Relaxed structures from a DFT study of Ag on Zn's site at the inversion domain boundary of the type IDB* on (10-10) in ZnO (P63mc)

They can include metastable forms and reference structures, such as a clean host or a free molecule. Learned potentials proposed many of the starting structures, and made any amorphous part.

A guest at one site (AgO144Zn143, charge -1), relaxed in r2SCAN:
288
Lattice="9.7068 0 0 0 10.4233 0 0 0 33.7427" pbc="T T T"
O 3.237 3.208 0.841
O 6.471 3.21 0.823
O 9.705 3.208 0.841
Zn 3.24 5.187 0.874
Zn 6.471 5.185 0.869
Zn 9.703 5.187 0.874
O 3.237 8.419 0.856
O 6.471 8.419 0.85
O 9.706 8.419 0.856
Zn 0.001 10.395 0.878
Zn 3.235 10.395 0.878
Zn 6.471 10.394 0.876
O 1.618 0.607 1.793
O 4.853 0.602 1.792
O 8.089 0.602 1.792
Zn 1.618 2.585 1.786
Zn 4.862 2.581 1.778
Zn 8.08 2.581 1.778
O 1.618 5.819 1.776
O 4.858 5.82 1.784
O 8.085 5.82 1.784
Zn 1.618 7.794 1.806
Zn 4.857 7.795 1.807
Zn 8.086 7.795 1.807
O 1.618 3.217 3.631
O 4.878 3.216 3.614
O 8.064 3.216 3.614
O 1.618 8.448 3.649
Zn 1.618 5.196 3.668
Zn 4.856 5.188 3.676
Zn 8.087 5.188 3.676
O 4.865 8.443 3.651
O 8.077 8.443 3.651
Zn 1.618 10.422 3.686
Zn 4.854 10.42 3.686
Zn 8.088 10.42 3.686
O 0.002 0.621 4.611
O 3.234 0.621 4.611
O 6.471 0.625 4.604
Zn 3.246 2.603 4.571
Zn 6.471 2.609 4.612
Zn 9.697 2.603 4.571
O -0.001 5.848 4.552
O 3.236 5.848 4.552
O 6.471 5.83 4.598
Zn 3.238 7.812 4.587
Zn 6.471 7.806 4.61
Zn 9.705 7.812 4.587
O 3.423 3.338 6.326
O 9.52 3.338 6.326
O 3.287 8.421 6.434
O 9.656 8.421 6.434
Zn 3.24 0.005 6.497
Zn 6.471 0.013 6.491
Zn 9.702 0.005 6.497
O 6.471 3.217 6.475
Zn 6.471 5.185 6.484
Zn 0.012 5.266 6.467
Zn 3.224 5.266 6.467
O 6.471 8.457 6.468
O 4.855 0.609 7.407
O 8.088 0.609 7.407
Zn 4.842 2.643 7.394
Zn 8.101 2.643 7.394
O 4.868 5.82 7.399
O 8.075 5.82 7.399
O 1.618 5.932 7.351
Zn 4.863 7.834 7.387
Zn 8.08 7.834 7.387
Zn 1.618 8.056 7.423
O 1.618 0.05 7.535
Ag 1.618 2.782 7.539
Zn 1.618 5.839 9.302
Zn 1.618 0.549 9.392
Zn 4.842 0.626 9.369
Zn 8.1 0.626 9.369
O 4.854 2.656 9.374
O 8.088 2.656 9.374
Zn 4.852 5.824 9.355
Zn 8.091 5.825 9.355
O 1.618 7.851 9.401
O 4.86 7.855 9.366
O 8.083 7.855 9.366
O 1.618 2.479 9.725
O 6.471 0.033 10.287
Zn 3.259 3.246 10.326
Zn 9.684 3.246 10.326
Zn 6.471 3.252 10.275
O 0.01 5.228 10.272
O 3.226 5.228 10.272
O 6.471 5.234 10.289
Zn 3.244 8.448 10.28
Zn 9.698 8.448 10.28
Zn 6.471 8.477 10.263
O 3.274 10.413 10.33
O 9.668 10.413 10.33
Zn 6.471 0.659 12.149
Zn 0.004 5.86 12.135
Zn 3.232 5.86 12.135
Zn 6.471 5.884 12.141
Zn 3.239 0.671 12.159
Zn 9.703 0.671 12.159
O 3.267 2.639 12.232
O 6.471 2.637 12.167
O 9.675 2.639 12.232
O 3.239 7.832 12.174
O 9.704 7.832 12.174
O 6.471 7.857 12.156
O 1.618 0.03 13.096
O 4.861 0.031 13.105
O 8.082 0.032 13.105
Zn 1.618 3.253 13.082
Zn 4.878 3.276 13.113
Zn 8.065 3.276 13.113
O 1.618 5.236 13.086
O 4.858 5.254 13.089
O 8.085 5.254 13.089
Zn 1.618 8.476 13.071
Zn 4.853 8.48 13.076
Zn 8.089 8.48 13.076
Zn 1.618 0.666 14.947
Zn 1.618 5.877 14.937
Zn 4.853 5.883 14.944
Zn 8.089 5.883 14.944
Zn 4.856 0.668 14.954
Zn 8.086 0.668 14.954
O 1.618 2.642 14.977
O 4.863 2.645 14.99
O 8.08 2.645 14.99
O 1.618 7.854 14.959
O 4.855 7.858 14.962
O 8.088 7.858 14.962
O 0 0.04 15.895
O 3.236 0.04 15.895
O 6.471 0.041 15.904
Zn 0.001 3.275 15.884
Zn 3.235 3.275 15.884
Zn 6.471 3.282 15.908
O 0 5.254 15.888
O 3.235 5.254 15.888
O 6.471 5.259 15.893
Zn 0.001 8.487 15.875
Zn 3.234 8.487 15.875
Zn 6.471 8.488 15.88
Zn 0 0.673 17.75
Zn 3.235 0.673 17.75
Zn 0.001 5.884 17.745
Zn 3.235 5.884 17.745
Zn 6.471 0.672 17.757
O 6.471 2.649 17.779
O 0 2.65 17.765
O 3.236 2.65 17.765
Zn 6.471 5.887 17.751
O 0 7.862 17.756
O 3.235 7.862 17.756
O 6.471 7.863 17.76
O 1.618 0.045 18.692
O 4.851 0.045 18.694
O 8.091 0.045 18.694
Zn 1.618 3.28 18.681
Zn 4.85 3.281 18.687
Zn 8.093 3.281 18.687
O 1.618 5.258 18.688
O 4.852 5.258 18.689
O 8.09 5.258 18.689
Zn 1.618 8.491 18.676
Zn 4.852 8.492 18.678
Zn 8.091 8.492 18.678
Zn 1.618 0.671 20.553
Zn 4.853 0.672 20.555
Zn 8.09 0.672 20.555
O 1.618 2.65 20.555
O 4.852 2.649 20.559
O 8.09 2.649 20.559
Zn 1.618 5.884 20.55
Zn 4.853 5.884 20.552
Zn 8.09 5.884 20.552
O 1.618 7.862 20.551
O 4.853 7.862 20.553
O 8.09 7.862 20.553
O 0.001 0.043 21.488
O 3.235 0.043 21.488
O 6.471 0.043 21.488
Zn 0.002 3.282 21.475
Zn 3.234 3.282 21.475
Zn 6.471 3.282 21.474
O 0.001 5.256 21.485
O 3.235 5.256 21.485
O 6.471 5.256 21.485
Zn 0.001 8.493 21.471
Zn 3.235 8.493 21.471
Zn 6.471 8.493 21.471
O 0 2.637 23.344
O 3.235 2.637 23.344
O 6.471 2.637 23.344
O 0 7.85 23.342
O 3.236 7.85 23.342
O 6.471 7.85 23.342
Zn 0 0.657 23.364
Zn 3.235 0.657 23.364
Zn 6.471 0.657 23.364
Zn 0 5.87 23.361
Zn 3.236 5.87 23.361
Zn 6.471 5.87 23.361
O 1.618 0.052 24.273
O 4.853 0.052 24.273
O 8.089 0.052 24.273
Zn 1.618 3.235 24.252
Zn 4.853 3.235 24.252
Zn 8.089 3.235 24.252
O 1.618 5.264 24.271
O 4.853 5.264 24.27
O 8.089 5.264 24.27
Zn 1.618 8.446 24.253
Zn 4.853 8.446 24.252
Zn 8.089 8.446 24.252
Zn 1.618 -0.001 26.242
Zn 4.853 0 26.242
Zn 8.089 0 26.242
O 1.618 3.184 26.217
O 4.853 3.184 26.217
O 8.089 3.184 26.217
Zn 1.618 5.213 26.24
Zn 4.853 5.213 26.24
Zn 8.089 5.213 26.24
O 1.618 8.395 26.218
O 4.853 8.395 26.218
O 8.089 8.395 26.218
O 0 0.598 27.148
O 3.236 0.598 27.148
O 6.471 0.598 27.147
Zn 0 2.578 27.128
Zn 3.235 2.578 27.128
Zn 6.471 2.578 27.127
O 0 5.811 27.146
O 3.236 5.811 27.146
O 6.471 5.811 27.145
Zn 0 7.79 27.132
Zn 3.236 7.79 27.132
Zn 6.471 7.79 27.131
O 0.001 3.196 28.998
O 3.234 3.196 28.998
O 6.471 3.196 28.998
Zn 0.001 5.17 29.021
Zn 3.235 5.17 29.021
Zn 6.471 5.17 29.02
O 0.001 8.407 29.004
O 3.235 8.407 29.004
O 6.471 8.407 29.003
Zn 0.001 10.381 29.023
Zn 3.235 10.381 29.023
Zn 6.471 10.381 29.023
O 1.618 0.591 29.939
O 4.853 0.59 29.937
O 8.089 0.59 29.937
Zn 1.618 2.569 29.936
Zn 4.852 2.568 29.932
Zn 8.09 2.568 29.932
O 1.618 5.803 29.937
O 4.853 5.803 29.934
O 8.089 5.803 29.934
Zn 1.618 7.781 29.943
Zn 4.853 7.781 29.941
Zn 8.089 7.781 29.941
O 1.618 3.199 31.793
O 4.851 3.199 31.787
O 8.092 3.199 31.787
Zn 1.618 5.177 31.817
Zn 4.853 5.176 31.813
Zn 8.089 5.176 31.813
O 1.618 8.41 31.801
O 4.852 8.41 31.799
O 8.09 8.41 31.799
Zn 1.618 10.387 31.819
Zn 4.852 10.386 31.817
Zn 8.09 10.386 31.817
O 0 0.595 32.736
O 3.236 0.595 32.736
O 6.471 0.593 32.733
Zn 0 2.573 32.735
Zn 3.236 2.573 32.735
Zn 6.471 2.57 32.722
O 3.237 5.808 32.73
O 6.471 5.808 32.726
O 9.706 5.808 32.73
Zn 0 7.784 32.747
Zn 3.236 7.784 32.747
Zn 6.471 7.785 32.743

A guest at one site (AgO144Zn143, charge -1), relaxed in r2SCAN:
288
Lattice="9.7068 0 0 0 10.4233 0 0 0 33.7427" pbc="T T T"
O 3.247 8.401 0.846
O 6.46 8.401 0.846
Zn 3.258 10.379 0.837
Zn 6.449 10.379 0.837
O 0 3.197 0.867
O 3.237 3.197 0.855
O 6.469 3.197 0.854
Zn 0 5.173 0.883
Zn 3.237 5.171 0.873
Zn 6.469 5.171 0.873
O 0 8.418 0.853
Zn 0 10.403 0.877
O 1.652 0.59 1.724
O 8.055 0.59 1.724
O 4.853 0.594 1.781
Zn 1.619 2.558 1.817
Zn 4.853 2.573 1.807
Zn 8.087 2.558 1.817
O 1.623 5.817 1.78
O 4.853 5.799 1.799
O 8.084 5.817 1.78
Zn 1.621 7.793 1.79
Zn 4.853 7.775 1.809
Zn 8.086 7.793 1.79
O 1.624 8.416 3.647
O 8.083 8.416 3.647
Zn 1.637 10.4 3.634
Zn 8.07 10.4 3.634
O 1.651 3.233 3.65
O 4.853 3.2 3.663
O 8.056 3.233 3.65
Zn 1.636 5.196 3.666
Zn 4.853 5.175 3.684
Zn 8.071 5.196 3.666
O 4.853 8.415 3.661
Zn 4.854 10.395 3.664
O 0 0.758 4.228
O 3.242 0.592 4.587
O 6.465 0.592 4.587
Zn 0 2.646 4.599
Zn 3.233 2.568 4.609
Zn 6.474 2.568 4.609
O 0 5.774 4.563
O 3.244 5.822 4.607
O 6.463 5.822 4.607
Zn 0 7.768 4.568
Zn 3.232 7.795 4.604
Zn 6.475 7.795 4.604
Ag 0.002 10.312 6.326
O 3.25 3.214 6.464
O 6.457 3.214 6.464
O 0 3.258 6.467
Zn 3.25 5.181 6.488
Zn 6.458 5.181 6.488
Zn 0 5.267 6.49
O 0 8.027 6.476
O 3.237 8.415 6.47
O 6.47 8.415 6.47
Zn 3.225 10.403 6.48
Zn 6.483 10.403 6.48
O 4.854 0.557 7.399
Zn 1.607 2.625 7.392
Zn 4.854 2.572 7.376
Zn 8.1 2.625 7.392
O 1.651 5.734 7.439
O 8.057 5.734 7.439
O 4.854 5.813 7.408
Zn 1.647 7.79 7.407
Zn 4.854 7.839 7.39
Zn 8.06 7.79 7.407
O 1.785 0.671 7.51
O 7.924 0.67 7.509
Zn 4.854 0.607 9.353
Zn 1.627 0.658 9.408
Zn 8.08 0.658 9.407
O 4.854 2.645 9.36
O 1.611 2.707 9.396
O 8.096 2.707 9.396
Zn 1.624 5.812 9.385
Zn 4.854 5.847 9.367
Zn 8.083 5.812 9.385
O 1.627 7.852 9.381
O 4.854 7.879 9.367
O 8.081 7.852 9.381
Zn 0 8.482 10.247
O 0 0.04 10.315
O 3.251 0.033 10.332
O 6.456 0.033 10.331
Zn 0 3.283 10.294
Zn 3.248 3.262 10.267
Zn 6.459 3.262 10.267
O 3.253 5.246 10.312
O 6.455 5.246 10.312
O 0 5.266 10.322
Zn 3.235 8.484 10.273
Zn 6.472 8.484 10.273
Zn 0 0.68 12.165
Zn 3.244 0.684 12.171
Zn 6.463 0.684 12.171
O 0 2.654 12.186
O 3.24 2.659 12.171
O 6.467 2.659 12.171
Zn 0 5.909 12.168
Zn 3.239 5.892 12.16
Zn 6.468 5.892 12.16
O 0 7.881 12.159
O 3.238 7.866 12.169
O 6.469 7.866 12.169
O 1.62 0.055 13.106
O 4.854 0.05 13.121
O 8.087 0.055 13.106
Zn 1.622 3.288 13.081
Zn 4.854 3.288 13.087
Zn 8.085 3.288 13.081
O 1.619 5.267 13.102
O 4.854 5.265 13.108
O 8.088 5.267 13.102
Zn 1.619 8.501 13.075
Zn 4.854 8.498 13.082
Zn 8.088 8.501 13.075
Zn 1.618 0.688 14.957
Zn 4.854 0.687 14.968
Zn 8.089 0.688 14.957
O 1.62 2.665 14.967
O 4.854 2.664 14.971
O 8.087 2.665 14.967
Zn 1.619 5.899 14.955
Zn 4.854 5.899 14.959
Zn 8.088 5.899 14.955
O 1.618 7.876 14.961
O 4.854 7.875 14.967
O 8.089 7.876 14.961
O 0 0.058 15.899
O 3.233 0.058 15.904
O 6.474 0.058 15.904
Zn 0 3.293 15.881
Zn 3.235 3.294 15.886
Zn 6.472 3.294 15.886
O 0 5.271 15.896
O 3.235 5.271 15.9
O 6.472 5.271 15.9
Zn 0 8.505 15.879
Zn 3.234 8.504 15.881
Zn 6.473 8.504 15.881
Zn 0 0.686 17.755
Zn 3.235 0.686 17.759
Zn 6.472 0.686 17.759
O 0 2.664 17.76
O 3.236 2.664 17.763
O 6.471 2.664 17.763
Zn 0 5.898 17.754
Zn 3.235 5.898 17.757
Zn 6.472 5.898 17.757
O 0 7.875 17.757
O 3.235 7.875 17.759
O 6.472 7.875 17.759
O 1.617 0.056 18.695
O 4.854 0.056 18.695
O 8.09 0.056 18.695
Zn 1.617 3.292 18.683
Zn 4.853 3.292 18.684
Zn 8.09 3.292 18.683
O 1.617 5.269 18.694
O 4.854 5.269 18.694
O 8.09 5.269 18.694
Zn 1.617 8.503 18.68
Zn 4.853 8.503 18.68
Zn 8.09 8.503 18.68
Zn 1.618 0.68 20.558
Zn 4.853 0.679 20.558
Zn 8.089 0.68 20.558
O 1.618 2.657 20.555
O 4.853 2.657 20.556
O 8.089 2.657 20.555
Zn 1.618 5.891 20.558
Zn 4.853 5.891 20.558
Zn 8.089 5.891 20.558
O 1.618 7.869 20.553
O 4.853 7.869 20.553
O 8.089 7.869 20.553
O 0 0.049 21.487
O 3.235 0.049 21.488
O 6.471 0.049 21.488
Zn 0 3.287 21.475
Zn 3.235 3.287 21.476
Zn 6.471 3.287 21.476
O 0 5.261 21.488
O 3.235 5.261 21.488
O 6.471 5.261 21.488
Zn 0 8.498 21.473
Zn 3.235 8.498 21.473
Zn 6.471 8.498 21.473
O 0 2.639 23.343
O 3.235 2.639 23.344
O 6.471 2.639 23.344
O 0 7.85 23.341
O 6.471 7.85 23.341
O 3.236 7.85 23.341
Zn 0 0.659 23.365
Zn 3.235 0.659 23.366
Zn 6.471 0.659 23.366
Zn 0 5.87 23.367
Zn 3.236 5.87 23.367
Zn 6.471 5.87 23.367
O 1.617 0.051 24.27
O 4.853 0.051 24.27
O 8.089 0.05 24.27
Zn 1.618 3.234 24.255
Zn 4.853 3.234 24.256
Zn 8.089 3.234 24.255
O 1.618 5.263 24.274
O 4.853 5.263 24.274
O 8.089 5.263 24.274
Zn 1.618 8.445 24.252
Zn 4.853 8.445 24.252
Zn 8.089 8.445 24.252
O 1.617 3.18 26.219
O 4.853 3.18 26.22
O 8.09 3.18 26.219
Zn 1.617 5.208 26.244
Zn 4.853 5.208 26.245
Zn 8.09 5.208 26.244
O 1.617 8.391 26.216
O 4.853 8.391 26.217
O 8.09 8.391 26.216
Zn 1.616 10.42 26.239
Zn 4.853 10.42 26.241
Zn 8.09 10.42 26.239
O 0 0.595 27.144
O 3.234 0.595 27.14
O 6.472 0.595 27.14
Zn 0 2.575 27.135
Zn 3.235 2.575 27.133
Zn 6.472 2.575 27.133
O 0 5.806 27.15
O 3.235 5.806 27.148
O 6.472 5.806 27.148
Zn 0 7.786 27.132
Zn 3.235 7.786 27.129
Zn 6.472 7.786 27.129
O 0 3.191 29.005
O 3.233 3.19 29.004
O 6.473 3.19 29.004
Zn 0 5.164 29.026
Zn 3.233 5.164 29.024
Zn 6.473 5.163 29.024
O 0 8.402 29.002
O 3.233 8.401 29
O 6.473 8.401 29
Zn 0 10.376 29.02
Zn 3.231 10.375 29.015
Zn 6.475 10.375 29.015
O 1.617 0.585 29.931
O 4.853 0.587 29.914
O 8.089 0.585 29.931
Zn 1.617 2.563 29.947
Zn 4.853 2.564 29.94
Zn 8.09 2.563 29.947
O 1.617 5.797 29.941
O 4.853 5.795 29.934
O 8.089 5.797 29.941
Zn 1.617 7.774 29.942
Zn 4.853 7.772 29.932
Zn 8.089 7.774 29.942
O 1.616 3.192 31.803
O 4.853 3.191 31.796
O 8.091 3.192 31.803
Zn 1.616 5.168 31.821
Zn 4.853 5.165 31.814
Zn 8.091 5.168 31.821
O 1.618 8.402 31.799
O 4.853 8.399 31.789
O 8.089 8.402 31.799
Zn 1.615 10.381 31.813
Zn 4.853 10.376 31.787
Zn 8.091 10.381 31.813
O 0 0.59 32.722
O 3.244 0.589 32.703
O 6.462 0.589 32.703
Zn 3.236 2.565 32.747
Zn 6.47 2.565 32.747
O 0 5.8 32.739
O 3.238 5.796 32.732
O 6.469 5.796 32.732
Zn 0 7.778 32.747
Zn 3.238 7.772 32.737
Zn 6.468 7.772 32.737
Zn 0 2.565 32.757

A guest at one site (AgO144Zn143, charge -1), relaxed in r2SCAN:
288
Lattice="9.7068 0 0 0 10.4233 0 0 0 33.7427" pbc="T T T"
O -0.001 3.216 0.836
O 3.256 3.218 0.816
O 6.45 3.218 0.817
Zn -0.001 0.004 0.877
Zn 0 5.193 0.875
Zn 3.233 5.187 0.883
Zn 6.473 5.187 0.883
O -0.001 8.45 0.85
O 3.246 8.443 0.85
O 6.46 8.443 0.85
Zn 3.243 10.421 0.866
Zn 6.463 10.421 0.866
O 1.626 0.622 1.784
O 4.853 0.63 1.794
O 8.08 0.622 1.784
Zn 1.625 2.609 1.791
Zn 4.853 2.618 1.816
Zn 8.081 2.609 1.791
O 1.615 5.85 1.769
O 4.853 5.829 1.801
O 8.091 5.85 1.769
Zn 1.621 7.815 1.787
Zn 4.853 7.806 1.811
Zn 8.085 7.815 1.787
O 1.801 3.338 3.545
O 7.906 3.337 3.546
O 1.652 8.404 3.647
O 8.053 8.404 3.647
Zn 4.853 0.013 3.672
O 4.853 3.215 3.679
Zn 4.853 5.183 3.681
Zn 1.608 5.25 3.677
Zn 8.098 5.25 3.677
O 4.853 8.458 3.664
Zn 1.644 10.402 3.655
Zn 8.062 10.402 3.655
O -0.001 0.247 4.609
O 3.238 0.622 4.611
O 6.468 0.622 4.611
Zn 3.219 2.605 4.604
Zn 6.487 2.605 4.604
O 3.253 5.848 4.618
O 6.453 5.848 4.618
O 0 5.894 4.614
Zn 3.249 7.81 4.607
Zn 6.457 7.809 4.607
Zn -0.001 7.901 4.605
Ag 0.001 2.528 4.735
Zn 3.232 0.009 6.482
Zn 6.474 0.009 6.482
O 3.239 3.22 6.495
O 6.467 3.219 6.495
Zn 3.234 5.2 6.474
Zn 6.472 5.2 6.474
Zn -0.001 5.269 6.486
O -0.001 8.407 6.527
O 3.246 8.454 6.482
O 6.46 8.453 6.482
Zn -0.001 10.404 6.519
O -0.001 3.379 6.859
O 1.623 0.587 7.429
O 4.853 0.596 7.412
O 8.083 0.587 7.429
Zn 1.639 2.623 7.433
Zn 4.853 2.623 7.396
Zn 8.067 2.623 7.433
O 1.649 5.842 7.406
O 4.853 5.799 7.407
O 8.057 5.842 7.406
Zn 1.636 7.848 7.398
Zn 4.853 7.824 7.385
Zn 8.07 7.848 7.398
Zn 1.623 0.604 9.387
Zn 4.853 0.62 9.368
Zn 8.083 0.604 9.387
O 1.644 2.616 9.433
O 4.853 2.649 9.379
O 8.062 2.616 9.433
Zn 1.619 5.826 9.354
Zn 4.853 5.824 9.36
Zn 8.087 5.826 9.354
O 1.623 7.862 9.384
O 4.853 7.854 9.367
O 8.083 7.862 9.384
Zn 0 3.245 10.246
O -0.001 0.009 10.304
O 3.247 0.012 10.306
O 6.459 0.012 10.306
Zn 3.248 3.255 10.295
Zn 6.458 3.255 10.295
O -0.001 5.231 10.283
O 3.236 5.236 10.296
O 6.469 5.236 10.296
Zn -0.001 8.455 10.27
Zn 3.242 8.458 10.274
Zn 6.464 8.458 10.274
Zn -0.001 5.867 12.14
Zn -0.001 0.67 12.151
Zn 3.238 0.663 12.157
Zn 6.468 0.663 12.157
O 0 2.642 12.161
O 3.243 2.636 12.184
O 6.463 2.636 12.185
Zn 3.235 5.875 12.152
Zn 6.471 5.875 12.152
O -0.001 7.842 12.164
O 3.237 7.848 12.167
O 6.468 7.848 12.167
O 1.616 0.034 13.091
O 4.853 0.032 13.101
O 8.09 0.034 13.091
Zn 1.614 3.266 13.075
Zn 4.853 3.272 13.099
Zn 8.092 3.266 13.075
O 1.616 5.245 13.088
O 4.853 5.249 13.095
O 8.089 5.245 13.088
Zn 1.615 8.479 13.074
Zn 4.853 8.479 13.082
Zn 8.09 8.479 13.074
Zn 1.617 0.667 14.947
Zn 8.089 0.667 14.947
Zn 1.616 5.879 14.944
Zn 8.089 5.879 14.944
Zn 4.853 0.667 14.954
O 1.617 2.644 14.959
O 4.853 2.644 14.975
O 8.089 2.644 14.959
Zn 4.853 5.88 14.951
O 1.617 7.856 14.956
O 4.853 7.856 14.963
O 8.089 7.856 14.956
O -0.001 0.04 15.888
O 3.233 0.04 15.891
O 6.473 0.04 15.891
Zn 0 3.274 15.878
Zn 3.231 3.275 15.882
Zn 6.475 3.275 15.882
O 0 5.252 15.887
O 3.233 5.253 15.888
O 6.473 5.253 15.888
Zn -0.001 8.486 15.876
Zn 3.233 8.486 15.879
Zn 6.473 8.486 15.879
Zn 0 0.669 17.748
Zn 0 5.881 17.747
Zn 3.234 5.881 17.749
Zn 6.471 5.881 17.749
Zn 3.234 0.669 17.75
Zn 6.472 0.669 17.75
O 0 2.647 17.753
O 3.234 2.647 17.756
O 6.472 2.647 17.756
O 0 7.859 17.751
O 3.235 7.859 17.753
O 6.471 7.859 17.753
O 1.616 0.041 18.686
O 4.853 0.041 18.685
O 8.089 0.041 18.686
Zn 1.616 3.276 18.679
Zn 4.853 3.276 18.677
Zn 8.09 3.276 18.679
O 1.617 5.253 18.685
O 4.853 5.253 18.684
O 8.089 5.253 18.685
Zn 1.617 8.487 18.677
Zn 4.853 8.487 18.677
Zn 8.089 8.487 18.677
O 1.617 2.643 20.547
O 4.853 2.643 20.547
O 8.089 2.643 20.547
O 1.617 7.855 20.547
O 4.853 7.855 20.547
O 8.089 7.855 20.547
Zn 1.617 0.665 20.552
Zn 4.853 0.665 20.552
Zn 8.089 0.665 20.552
Zn 1.617 5.877 20.551
Zn 4.853 5.877 20.551
Zn 8.089 5.877 20.551
O -0.001 0.036 21.48
O 3.235 0.036 21.48
O 6.471 0.036 21.48
Zn -0.001 3.274 21.47
Zn 3.235 3.274 21.47
Zn 6.471 3.274 21.47
O 0 5.248 21.48
O 3.235 5.248 21.48
O 6.471 5.248 21.48
Zn 0 8.486 21.471
Zn 3.235 8.485 21.471
Zn 6.471 8.485 21.471
O 0 2.628 23.335
O 3.235 2.628 23.335
O 6.471 2.628 23.335
O 0 7.84 23.337
O 3.235 7.84 23.336
O 6.471 7.84 23.336
Zn 0 0.648 23.361
Zn 3.235 0.648 23.361
Zn 6.471 0.648 23.361
Zn 0 5.86 23.361
Zn 3.235 5.86 23.361
Zn 6.471 5.86 23.361
Zn 1.617 3.226 24.248
Zn 4.853 3.225 24.248
Zn 8.089 3.226 24.248
O 1.617 0.041 24.265
O 4.853 0.041 24.265
O 8.089 0.041 24.265
O 1.617 5.255 24.265
O 4.853 5.254 24.265
O 8.089 5.255 24.265
Zn 1.617 8.435 24.252
Zn 4.853 8.435 24.252
Zn 8.089 8.435 24.252
O 1.616 3.176 26.209
O 4.853 3.175 26.209
O 8.09 3.176 26.209
Zn 1.617 5.204 26.239
Zn 4.853 5.203 26.239
Zn 8.089 5.204 26.239
O 1.617 8.387 26.213
O 4.853 8.387 26.213
O 8.089 8.387 26.213
Zn 1.616 10.414 26.238
Zn 4.853 10.414 26.238
Zn 8.089 10.414 26.238
O 0 0.593 27.14
O 3.235 0.592 27.138
O 6.471 0.592 27.138
Zn 0 2.573 27.128
Zn 3.234 2.572 27.124
Zn 6.472 2.572 27.124
O 0 5.804 27.142
O 3.235 5.804 27.139
O 6.471 5.804 27.139
Zn 0 7.784 27.134
Zn 3.235 7.784 27.131
Zn 6.471 7.784 27.131
O 0 3.196 28.992
O 3.232 3.196 28.987
O 6.474 3.196 28.987
Zn 0 5.17 29.024
Zn 3.235 5.17 29.022
Zn 6.471 5.17 29.022
O 0 8.406 29
O 3.234 8.406 28.997
O 6.472 8.406 28.997
Zn 0 10.38 29.021
Zn 3.233 10.38 29.018
Zn 6.473 10.38 29.018
O 1.617 0.593 29.93
O 4.853 0.592 29.923
O 8.089 0.593 29.93
Zn 1.617 2.572 29.934
Zn 4.853 2.57 29.922
Zn 8.089 2.572 29.934
O 1.618 5.805 29.933
O 4.853 5.805 29.93
O 8.088 5.805 29.933
Zn 1.618 7.782 29.945
Zn 4.853 7.782 29.939
Zn 8.088 7.782 29.945
O 1.618 3.208 31.784
O 4.853 3.209 31.767
O 8.088 3.208 31.784
Zn 1.62 5.185 31.82
Zn 4.853 5.184 31.818
Zn 8.086 5.185 31.82
O 1.618 8.417 31.798
O 4.853 8.417 31.791
O 8.088 8.417 31.798
Zn 1.616 10.394 31.815
Zn 4.853 10.392 31.806
Zn 8.09 10.394 31.815
O 0 0.607 32.727
O 3.238 0.604 32.72
O 6.468 0.604 32.72
Zn 0 2.586 32.733
Zn 3.243 2.584 32.724
Zn 6.463 2.584 32.724
O 0 5.818 32.726
O 3.238 5.819 32.733
O 6.468 5.819 32.733
Zn 0 7.795 32.749
Zn 3.238 7.794 32.747
Zn 6.468 7.794 32.747
